Relaxed structures from a DFT study of CHF3 adsorbed on bare anatase TiO2(101)

They can include metastable forms and reference structures, such as a clean host or a free molecule. Learned potentials proposed many of the starting structures, and made any amorphous part.

A slab (CF3HO96Ti48), relaxed in r2SCAN+rVV10 with the first 36 atoms held:
149
Lattice="11.3252 0 0 0 10.2475 0 0 0 30" pbc="T T F"
O 3.773 1.525 5
O 7.548 1.525 5
O 11.323 1.525 5
O 1.885 6.649 5
O 5.661 6.649 5
O 9.436 6.649 5
O 1.886 3.627 5.66
O 5.661 3.627 5.66
O 9.436 3.627 5.66
O 3.773 8.751 5.66
O 7.548 8.751 5.66
O 11.323 8.751 5.66
Ti 3.774 3.12 5.878
Ti 7.549 3.12 5.878
Ti 11.324 3.12 5.878
Ti 1.886 8.243 5.878
Ti 5.661 8.243 5.878
Ti 9.436 8.243 5.878
Ti 3.773 0.345 6.408
Ti 7.548 0.345 6.408
Ti 11.323 0.345 6.408
O 3.773 5.083 6.402
O 7.548 5.083 6.402
O 11.323 5.083 6.402
Ti 1.885 5.469 6.408
Ti 5.66 5.469 6.408
Ti 9.435 5.469 6.408
O 1.886 10.207 6.402
O 5.661 10.207 6.402
O 9.436 10.207 6.402
O 3.773 2.171 7.378
O 7.549 2.171 7.378
O 11.324 2.171 7.378
O 1.886 7.295 7.378
O 5.661 7.295 7.378
O 9.436 7.295 7.378
O 1.886 5.038 8.454
O 5.66 5.039 8.451
O 9.436 5.039 8.451
O 3.773 10.165 8.451
O 7.548 10.164 8.45
O 11.323 10.165 8.451
Ti 3.773 1.67 9.321
Ti 7.548 1.67 9.321
Ti 11.324 1.67 9.321
Ti 1.886 6.787 9.321
Ti 5.661 6.792 9.322
Ti 9.436 6.792 9.321
O 1.886 2.069 9.371
O 5.661 2.07 9.37
O 9.436 2.07 9.37
O -0.001 7.192 9.371
O 3.773 7.192 9.371
O 7.548 7.192 9.37
O 3.773 3.564 9.946
O 7.548 3.565 9.945
O 11.324 3.564 9.946
O 1.886 8.688 9.941
O 5.661 8.688 9.941
O 9.436 8.688 9.941
Ti 1.886 3.948 10
Ti 5.661 3.951 9.992
Ti 9.436 3.951 9.992
Ti 0 9.073 9.989
Ti 3.772 9.073 9.989
Ti 7.548 9.074 9.989
O 0 0.61 10.845
O 3.772 0.61 10.845
O 7.548 0.609 10.843
O 1.886 5.729 10.847
O 5.662 5.732 10.844
O 9.435 5.732 10.844
O 1.886 3.519 11.973
O 5.657 3.527 11.961
O 9.44 3.527 11.961
O 3.773 8.652 11.956
O 7.548 8.652 11.957
O 11.324 8.652 11.957
Ti 0 0.191 12.808
Ti 3.772 0.191 12.808
Ti 7.548 0.188 12.81
Ti 1.886 5.299 12.815
Ti 5.662 5.309 12.813
Ti 9.435 5.309 12.813
O 1.886 0.576 12.865
O 5.659 0.575 12.86
O 9.437 0.575 12.861
O -0.001 5.694 12.859
O 3.772 5.694 12.859
O 7.548 5.695 12.86
O 7.548 2.069 13.429
O 1.886 7.188 13.432
O 5.661 7.191 13.43
O 9.436 7.191 13.429
O 3.773 2.064 13.452
O 11.324 2.064 13.452
Ti 1.886 2.464 13.517
Ti 5.662 2.468 13.487
Ti 9.435 2.469 13.487
Ti 0 7.587 13.475
Ti 3.771 7.587 13.475
Ti 7.548 7.593 13.481
O 0.004 9.343 14.347
O 3.768 9.344 14.347
O 7.548 9.346 14.347
O 1.886 4.223 14.36
O 5.661 4.225 14.352
O 9.436 4.225 14.352
O 5.678 1.978 15.431
O 9.419 1.978 15.431
O 3.779 7.096 15.421
O 7.549 7.095 15.429
O 11.318 7.096 15.422
O 1.886 1.968 15.469
Ti 1.886 3.8 16.403
Ti 5.66 3.805 16.396
Ti 9.437 3.805 16.397
O 3.774 4.198 16.392
O 7.549 4.196 16.394
O 11.323 4.198 16.392
Ti 3.776 8.94 16.367
Ti 7.549 8.923 16.392
Ti 11.322 8.94 16.368
O 1.886 9.323 16.403
O 5.664 9.314 16.378
O 9.433 9.314 16.379
Ti 5.668 1.028 16.931
Ti 9.429 1.028 16.93
Ti 3.774 6.154 16.923
Ti 7.549 6.15 16.931
Ti 11.323 6.155 16.924
Ti 1.886 1.029 17.002
O 3.789 0.527 17.128
O 11.308 0.528 17.126
O 7.548 0.514 17.164
O 5.66 5.65 17.154
O 1.886 5.656 17.156
O 9.438 5.65 17.154
O 5.66 2.629 17.804
O 9.438 2.629 17.804
O 1.886 2.655 17.827
O 0.014 7.762 17.795
O 3.759 7.762 17.794
O 7.548 7.752 17.803
H 1.889 8.452 19.082
F 1.881 0.225 19.233
C 1.898 9.227 19.846
F 0.83 9.18 20.629
F 2.993 9.192 20.592

A slab (CF3HO96Ti48), relaxed in r2SCAN+rVV10 with the first 36 atoms held:
149
Lattice="11.3252 0 0 0 10.2475 0 0 0 30" pbc="T T F"
O 3.773 1.525 5
O 7.548 1.525 5
O 11.323 1.525 5
O 1.885 6.649 5
O 5.661 6.649 5
O 9.436 6.649 5
O 1.886 3.627 5.66
O 5.661 3.627 5.66
O 9.436 3.627 5.66
O 3.773 8.751 5.66
O 7.548 8.751 5.66
O 11.323 8.751 5.66
Ti 3.774 3.12 5.878
Ti 7.549 3.12 5.878
Ti 11.324 3.12 5.878
Ti 1.886 8.243 5.878
Ti 5.661 8.243 5.878
Ti 9.436 8.243 5.878
Ti 3.773 0.345 6.408
Ti 7.548 0.345 6.408
Ti 11.323 0.345 6.408
O 3.773 5.083 6.402
O 7.548 5.083 6.402
O 11.323 5.083 6.402
Ti 1.885 5.469 6.408
Ti 5.66 5.469 6.408
Ti 9.435 5.469 6.408
O 1.886 10.207 6.402
O 5.661 10.207 6.402
O 9.436 10.207 6.402
O 3.773 2.171 7.378
O 7.549 2.171 7.378
O 11.324 2.171 7.378
O 1.886 7.295 7.378
O 5.661 7.295 7.378
O 9.436 7.295 7.378
O 9.436 5.041 8.45
O 1.886 5.041 8.451
O 5.661 5.041 8.451
O 3.773 10.161 8.455
O 7.548 10.163 8.451
O 11.324 10.163 8.451
Ti 3.773 1.663 9.321
Ti 7.548 1.669 9.321
Ti 11.323 1.669 9.321
Ti 1.886 6.794 9.321
Ti 5.661 6.794 9.321
Ti 9.436 6.793 9.321
O 1.886 2.068 9.372
O 5.66 2.068 9.371
O 9.436 2.069 9.37
O 3.773 7.193 9.371
O 7.548 7.193 9.37
O 11.324 7.194 9.37
O 3.773 3.564 9.941
O 7.548 3.565 9.941
O 11.324 3.565 9.941
O 1.886 8.688 9.947
O 5.66 8.688 9.946
O 9.436 8.688 9.946
Ti 1.887 3.949 9.989
Ti 5.66 3.949 9.989
Ti 9.436 3.95 9.989
Ti 3.773 9.072 10
Ti 7.548 9.075 9.992
Ti 11.324 9.074 9.992
O 3.774 0.605 10.847
O 7.549 0.608 10.844
O 11.323 0.608 10.844
O 1.887 5.734 10.845
O 5.659 5.734 10.845
O 9.436 5.732 10.843
O 1.886 3.529 11.956
O 5.66 3.529 11.957
O 9.436 3.528 11.957
O 3.774 8.643 11.974
O 0.002 8.65 11.961
O 7.545 8.65 11.961
Ti 3.774 0.175 12.815
Ti 7.549 0.186 12.814
Ti 11.322 0.185 12.813
Ti 1.887 5.314 12.809
Ti 5.659 5.314 12.809
Ti 9.436 5.311 12.81
O 1.887 0.57 12.859
O 5.66 0.57 12.86
O 9.436 0.571 12.86
O 0 5.698 12.861
O 3.773 5.699 12.865
O 7.547 5.698 12.86
O 3.774 2.065 13.432
O 7.549 2.067 13.43
O 11.323 2.067 13.429
O 9.436 7.192 13.43
Ti 1.888 2.463 13.475
Ti 5.659 2.463 13.475
Ti 9.436 2.469 13.481
O 1.886 7.188 13.451
O 5.661 7.187 13.453
Ti 3.773 7.587 13.518
Ti 7.549 7.592 13.487
Ti 11.323 7.592 13.487
O 1.891 4.22 14.347
O 5.656 4.22 14.347
O 9.436 4.222 14.347
O 3.774 9.346 14.361
O 7.548 9.349 14.352
O 11.324 9.348 14.352
O 1.88 1.972 15.421
O 5.667 1.972 15.422
O 9.436 1.971 15.429
O 7.566 7.102 15.431
O 11.308 7.1 15.432
O 3.772 7.091 15.469
Ti 1.883 3.816 16.367
Ti 5.663 3.816 16.369
Ti 9.436 3.799 16.392
O 3.773 4.2 16.403
O 7.551 4.19 16.38
O 11.321 4.19 16.378
Ti 3.774 8.925 16.403
Ti 7.548 8.928 16.396
Ti 11.324 8.928 16.397
O 1.886 9.321 16.392
O 5.661 9.322 16.392
O 9.436 9.319 16.394
Ti 1.885 1.03 16.922
Ti 5.662 1.031 16.924
Ti 9.436 1.026 16.931
Ti 7.555 6.151 16.93
Ti 11.317 6.151 16.931
Ti 3.773 6.154 17.002
O 1.871 5.65 17.13
O 5.677 5.652 17.125
O 0 0.526 17.154
O 3.773 0.532 17.155
O 7.547 0.526 17.154
O 9.437 5.638 17.164
O 1.901 2.637 17.793
O 5.644 2.639 17.796
O 9.437 2.628 17.803
O 0 7.752 17.804
O 3.774 7.78 17.827
O 7.546 7.752 17.803
H 3.763 3.33 19.082
F 3.794 5.35 19.233
C 3.73 4.105 19.845
F 2.603 4.086 20.541
F 4.761 4.044 20.675

A slab (CF3HO96Ti48), relaxed in r2SCAN+rVV10 with the first 36 atoms held:
149
Lattice="11.3252 0 0 0 10.2475 0 0 0 30" pbc="T T F"
O 3.773 1.525 5
O 7.548 1.525 5
O 11.323 1.525 5
O 1.885 6.649 5
O 5.661 6.649 5
O 9.436 6.649 5
O 1.886 3.627 5.66
O 5.661 3.627 5.66
O 9.436 3.627 5.66
O 3.773 8.751 5.66
O 7.548 8.751 5.66
O 11.323 8.751 5.66
Ti 3.774 3.12 5.878
Ti 7.549 3.12 5.878
Ti 11.324 3.12 5.878
Ti 1.886 8.243 5.878
Ti 5.661 8.243 5.878
Ti 9.436 8.243 5.878
Ti 3.773 0.345 6.408
Ti 7.548 0.345 6.408
Ti 11.323 0.345 6.408
O 3.773 5.083 6.402
O 7.548 5.083 6.402
O 11.323 5.083 6.402
Ti 1.885 5.469 6.408
Ti 5.66 5.469 6.408
Ti 9.435 5.469 6.408
O 1.886 10.207 6.402
O 5.661 10.207 6.402
O 9.436 10.207 6.402
O 3.773 2.171 7.378
O 7.549 2.171 7.378
O 11.324 2.171 7.378
O 1.886 7.295 7.378
O 5.661 7.295 7.378
O 9.436 7.295 7.378
O 9.436 5.04 8.45
O 1.886 5.041 8.451
O 5.661 5.04 8.45
O 3.774 10.162 8.453
O 7.548 10.163 8.452
O 11.324 10.163 8.451
Ti 3.774 1.665 9.321
Ti 7.548 1.668 9.322
Ti 11.323 1.669 9.322
Ti 1.886 6.793 9.321
Ti 5.661 6.793 9.322
Ti 9.436 6.793 9.321
O 1.886 2.068 9.371
O 5.66 2.068 9.371
O 9.436 2.068 9.37
O 3.773 7.193 9.371
O 7.548 7.193 9.371
O 11.323 7.193 9.37
O 3.773 3.564 9.941
O 7.548 3.564 9.941
O 11.324 3.564 9.941
O 1.886 8.688 9.944
O 5.661 8.688 9.946
O 9.436 8.688 9.946
Ti 1.887 3.949 9.989
Ti 5.66 3.95 9.989
Ti 9.436 3.95 9.988
Ti 3.773 9.072 9.996
Ti 7.548 9.074 9.992
Ti 11.324 9.075 9.991
O 3.774 0.605 10.846
O 7.548 0.608 10.845
O 11.323 0.608 10.844
O 1.887 5.733 10.845
O 5.66 5.731 10.844
O 9.436 5.731 10.843
O 1.886 3.527 11.956
O 5.661 3.525 11.957
O 9.435 3.525 11.958
O 0.003 8.65 11.961
O 3.772 8.644 11.968
O 7.546 8.651 11.961
Ti 3.774 0.178 12.813
Ti 7.548 0.184 12.815
Ti 11.323 0.185 12.815
Ti 1.886 5.311 12.811
Ti 5.661 5.309 12.812
Ti 9.435 5.308 12.811
O 1.886 0.569 12.86
O 5.66 0.568 12.863
O 9.436 0.57 12.861
O 3.773 5.696 12.863
O 7.548 5.694 12.861
O 11.324 5.697 12.859
O 3.774 2.065 13.432
O 7.548 2.065 13.435
O 11.323 2.066 13.432
O 5.662 7.188 13.44
O 9.435 7.191 13.426
Ti 1.887 2.464 13.477
Ti 5.66 2.465 13.481
Ti 9.436 2.467 13.482
O 1.886 7.185 13.455
Ti 3.775 7.585 13.503
Ti 7.549 7.59 13.485
Ti 11.322 7.591 13.483
O 1.885 4.218 14.345
O 5.661 4.218 14.348
O 9.436 4.219 14.349
O 3.772 9.344 14.356
O 7.55 9.344 14.354
O 11.324 9.346 14.354
O 1.885 1.97 15.423
O 5.659 1.968 15.428
O 9.438 1.965 15.43
O 7.558 7.093 15.431
O 11.29 7.1 15.429
O 3.798 7.089 15.451
Ti 1.886 3.807 16.378
Ti 5.662 3.799 16.39
Ti 9.434 3.792 16.395
O 3.776 4.197 16.383
O 7.55 4.185 16.382
O 11.319 4.185 16.384
Ti 0.003 8.922 16.397
Ti 3.771 8.922 16.392
Ti 7.548 8.921 16.397
O 1.885 9.316 16.384
O 5.66 9.31 16.396
O 9.439 9.308 16.401
Ti 1.887 1.031 16.927
Ti 5.659 1.023 16.93
Ti 9.437 1.018 16.931
Ti 7.553 6.143 16.93
Ti 11.314 6.141 16.919
Ti 3.787 6.137 16.966
O 5.672 5.641 17.149
O 1.874 5.658 17.101
O 0.001 0.517 17.158
O 3.772 0.52 17.153
O 7.548 0.516 17.152
O 9.433 5.633 17.164
O 1.889 2.634 17.793
O 5.661 2.624 17.8
O 9.434 2.619 17.805
O 0.027 7.738 17.808
O 7.547 7.744 17.805
O 3.748 7.766 17.816
F 3.606 5.356 19.233
H 2.374 6.912 19.601
F 1.583 5.109 20.015
C 2.625 5.935 20.015
F 3.115 6.016 21.242

A slab (CF3HO96Ti48), relaxed in r2SCAN+rVV10 with the first 36 atoms held:
149
Lattice="11.3252 0 0 0 10.2475 0 0 0 30" pbc="T T F"
O 3.773 1.525 5
O 7.548 1.525 5
O 11.323 1.525 5
O 1.885 6.649 5
O 5.661 6.649 5
O 9.436 6.649 5
O 1.886 3.627 5.66
O 5.661 3.627 5.66
O 9.436 3.627 5.66
O 3.773 8.751 5.66
O 7.548 8.751 5.66
O 11.323 8.751 5.66
Ti 3.774 3.12 5.878
Ti 7.549 3.12 5.878
Ti 11.324 3.12 5.878
Ti 1.886 8.243 5.878
Ti 5.661 8.243 5.878
Ti 9.436 8.243 5.878
Ti 3.773 0.345 6.408
Ti 7.548 0.345 6.408
Ti 11.323 0.345 6.408
O 3.773 5.083 6.402
O 7.548 5.083 6.402
O 11.323 5.083 6.402
Ti 1.885 5.469 6.408
Ti 5.66 5.469 6.408
Ti 9.435 5.469 6.408
O 1.886 10.207 6.402
O 5.661 10.207 6.402
O 9.436 10.207 6.402
O 3.773 2.171 7.378
O 7.549 2.171 7.378
O 11.324 2.171 7.378
O 1.886 7.295 7.378
O 5.661 7.295 7.378
O 9.436 7.295 7.378
O 9.436 5.041 8.45
O 1.886 5.041 8.451
O 5.661 5.041 8.451
O -0.001 10.163 8.451
O 3.773 10.162 8.455
O 7.548 10.163 8.451
Ti 3.773 1.663 9.321
Ti 7.549 1.669 9.321
Ti 11.323 1.669 9.321
Ti 1.886 6.794 9.321
Ti 5.661 6.794 9.321
Ti 9.436 6.793 9.321
O 1.887 2.068 9.372
O 5.66 2.068 9.371
O 9.436 2.069 9.37
O 3.773 7.193 9.371
O 7.548 7.194 9.37
O 11.324 7.194 9.37
O 3.773 3.564 9.941
O 7.548 3.565 9.941
O 11.324 3.565 9.941
O 1.886 8.688 9.946
O 5.66 8.688 9.946
O 9.436 8.688 9.946
Ti 1.887 3.949 9.989
Ti 5.66 3.949 9.989
Ti 9.436 3.95 9.989
Ti 3.773 9.072 10.001
Ti 7.548 9.074 9.992
Ti 11.324 9.074 9.992
O 3.773 0.605 10.847
O 7.549 0.608 10.844
O 11.323 0.608 10.844
O 1.887 5.733 10.845
O 5.66 5.733 10.845
O 9.436 5.732 10.843
O 1.886 3.529 11.956
O 5.66 3.529 11.956
O 9.436 3.528 11.957
O 3.773 8.643 11.974
O 0.002 8.65 11.961
O 7.545 8.65 11.961
Ti 3.773 0.175 12.815
Ti 7.55 0.185 12.813
Ti 11.322 0.185 12.813
Ti 1.888 5.314 12.809
Ti 5.659 5.314 12.809
Ti 9.436 5.311 12.81
O 1.887 0.57 12.859
O 5.66 0.57 12.859
O 9.436 0.571 12.86
O 0 5.698 12.861
O 3.773 5.699 12.865
O 7.547 5.698 12.861
O 3.773 2.065 13.432
O 7.549 2.067 13.429
O 11.323 2.067 13.429
O 9.436 7.192 13.429
Ti 1.888 2.463 13.475
Ti 5.659 2.463 13.475
Ti 9.436 2.469 13.481
O 1.886 7.188 13.452
O 5.661 7.188 13.452
Ti 3.773 7.587 13.518
Ti 7.549 7.592 13.487
Ti 11.323 7.592 13.487
O 1.891 4.22 14.347
O 5.656 4.22 14.347
O 9.436 4.222 14.347
O 3.773 9.346 14.361
O 7.548 9.348 14.352
O 11.324 9.348 14.352
O 1.88 1.972 15.421
O 5.667 1.972 15.421
O 9.436 1.971 15.429
O 7.566 7.101 15.431
O 11.306 7.101 15.431
O 3.774 7.091 15.469
Ti 1.884 3.816 16.368
Ti 5.663 3.816 16.368
Ti 9.436 3.799 16.392
O 3.773 4.199 16.403
O 7.551 4.19 16.378
O 11.321 4.19 16.378
Ti 3.773 8.924 16.403
Ti 7.548 8.928 16.397
Ti 11.324 8.928 16.396
O 1.886 9.321 16.392
O 5.661 9.321 16.392
O 9.436 9.319 16.394
Ti 1.885 1.031 16.923
Ti 5.662 1.031 16.923
Ti 9.436 1.026 16.931
Ti 7.555 6.151 16.931
Ti 11.317 6.151 16.93
Ti 3.773 6.153 17.002
O 1.87 5.651 17.127
O 5.677 5.651 17.127
O 0 0.526 17.154
O 3.773 0.532 17.155
O 7.547 0.526 17.154
O 9.436 5.637 17.164
O 1.902 2.638 17.794
O 5.646 2.638 17.794
O 9.436 2.627 17.803
O 0 7.752 17.803
O 3.773 7.779 17.828
O 7.547 7.752 17.804
H 3.775 3.326 19.075
F 3.772 5.346 19.232
C 3.776 4.098 19.841
F 2.697 4.054 20.609
F 4.859 4.057 20.603
